Relaxed structures: P63/mmc La(0001) on Immm RbO(011)

6 cells of La(0001) on 4 of RbO(011), with [1-210] along [3-11]; the film is strained by +3.6% and +0.7% in the plane and −2.1% along its normal. The learned potential PET-MAD placed the film on the substrate, for up to three pairs of terminations. DFT then relaxed up to 6 Å on each side of the interface, with the rest of the substrate held and the rest of the film rigid, and the same atoms of each slab alone.

The interface (La24O32Rb32), relaxed in r2SCAN+rVV10:
88
Lattice="-6.21 4.6033 0 -4.14 -9.2067 0 0 0 40.96" pbc="T T F"
Rb -4.153 -7.579 6.527
Rb -6.223 -2.975 6.527
Rb -2.083 -2.975 6.527
Rb -4.153 1.628 6.527
O -8.296 -4.752 7.083
O -4.156 -4.752 7.083
O -6.226 -0.148 7.083
O -2.086 -0.148 7.083
O -8.297 -3.763 8.231
O -4.157 -3.763 8.231
O -6.228 0.84 8.231
O -2.087 0.84 8.231
Rb -6.222 -5.559 8.772
Rb -8.292 -0.956 8.772
Rb -4.152 -0.956 8.772
Rb -6.222 3.648 8.772
Rb -8.28 -3.698 11.094
Rb -4.14 -3.698 11.094
Rb -6.21 0.906 11.094
Rb -2.07 0.906 11.094
O -6.21 -5.503 11.63
O -8.28 -0.9 11.63
O -4.14 -0.9 11.63
O -6.21 3.704 11.63
O -4.14 -9.127 12.787
O -6.21 -4.523 12.787
O -2.07 -4.524 12.787
O -4.14 0.08 12.787
Rb -4.14 -6.329 13.323
Rb -6.21 -1.726 13.323
Rb -2.07 -1.725 13.323
Rb -4.14 2.878 13.323
Rb -4.14 -9.058 15.635
Rb -6.21 -4.454 15.635
Rb -2.07 -4.454 15.635
Rb -4.14 0.149 15.635
O -4.14 -6.26 16.171
O -6.21 -1.656 16.171
O -2.07 -1.656 16.171
O -4.14 2.947 16.171
O -8.28 -5.28 17.327
O -4.14 -5.28 17.327
O -6.21 -0.677 17.327
O -2.07 -0.677 17.327
Rb -6.205 -7.039 17.83
Rb -6.211 2.11 17.793
Rb -4.123 -2.525 17.857
Rb -8.293 -2.447 17.854
Rb -2.022 -0.487 20.047
Rb -6.28 -0.576 20.124
Rb -8.056 -5.218 20.297
O -6.131 2.12 20.492
O -4.151 -2.452 20.611
Rb -4.124 -5.22 20.802
O -6.152 -6.966 21.39
O -8.215 -2.158 21.455
O -4.118 -1.249 21.497
O -6.101 3.236 21.465
Rb -2.003 -2.776 22.409
Rb -4.389 1.221 22.521
Rb -3.977 -8.329 22.686
Rb -5.882 -2.861 22.748
O -6.09 -6.433 22.78
O -8.356 -1.413 22.754
La -6.044 -6.332 25.039
La -8.481 -0.925 24.969
La -2.117 -1.205 26.241
La -5.34 1.103 26.318
La -9.047 -4.299 26.429
La -5.226 -2.771 26.439
La -4.258 -7.437 28.724
La -7.109 -5.278 28.747
La -3.49 -3.894 28.723
La -6.927 -1.52 28.749
La -3.425 0.013 28.938
La -6.443 2.48 28.989
La -6.284 -7.204 31.89
La -2.834 -5.67 31.89
La -9.389 -4.902 31.89
La -5.939 -3.368 31.89
La -2.489 -1.833 31.89
La -5.594 0.468 31.89
La -5.039 -5.375 34.61
La -8.144 -3.074 34.61
La -4.694 -1.539 34.61
La -1.244 -0.005 34.61
La -7.799 0.762 34.61
La -4.349 2.297 34.61

The strained slab of P63/mmc La(0001) alone (La24), relaxed in r2SCAN+rVV10:
24
Lattice="-6.21 4.6033 0 -4.14 -9.2067 0 0 0 21.6" pbc="T T F"
La -5.967 -6.735 6.445
La -2.517 -5.201 6.445
La -9.072 -4.434 6.445
La -5.622 -2.899 6.445
La -2.172 -1.365 6.445
La -5.277 0.937 6.445
La -3.923 -7.135 9.234
La -7.028 -4.833 9.234
La -3.578 -3.299 9.234
La -6.683 -0.997 9.234
La -3.233 0.537 9.234
La -6.338 2.839 9.234
La -6.013 -6.73 12.333
La -2.563 -5.195 12.333
La -9.118 -4.428 12.333
La -5.668 -2.894 12.333
La -2.218 -1.359 12.333
La -5.323 0.942 12.333
La -4.768 -4.901 15.054
La -7.873 -2.599 15.054
La -4.423 -1.065 15.054
La -0.973 0.469 15.054
La -7.528 1.237 15.054
La -4.078 2.771 15.054
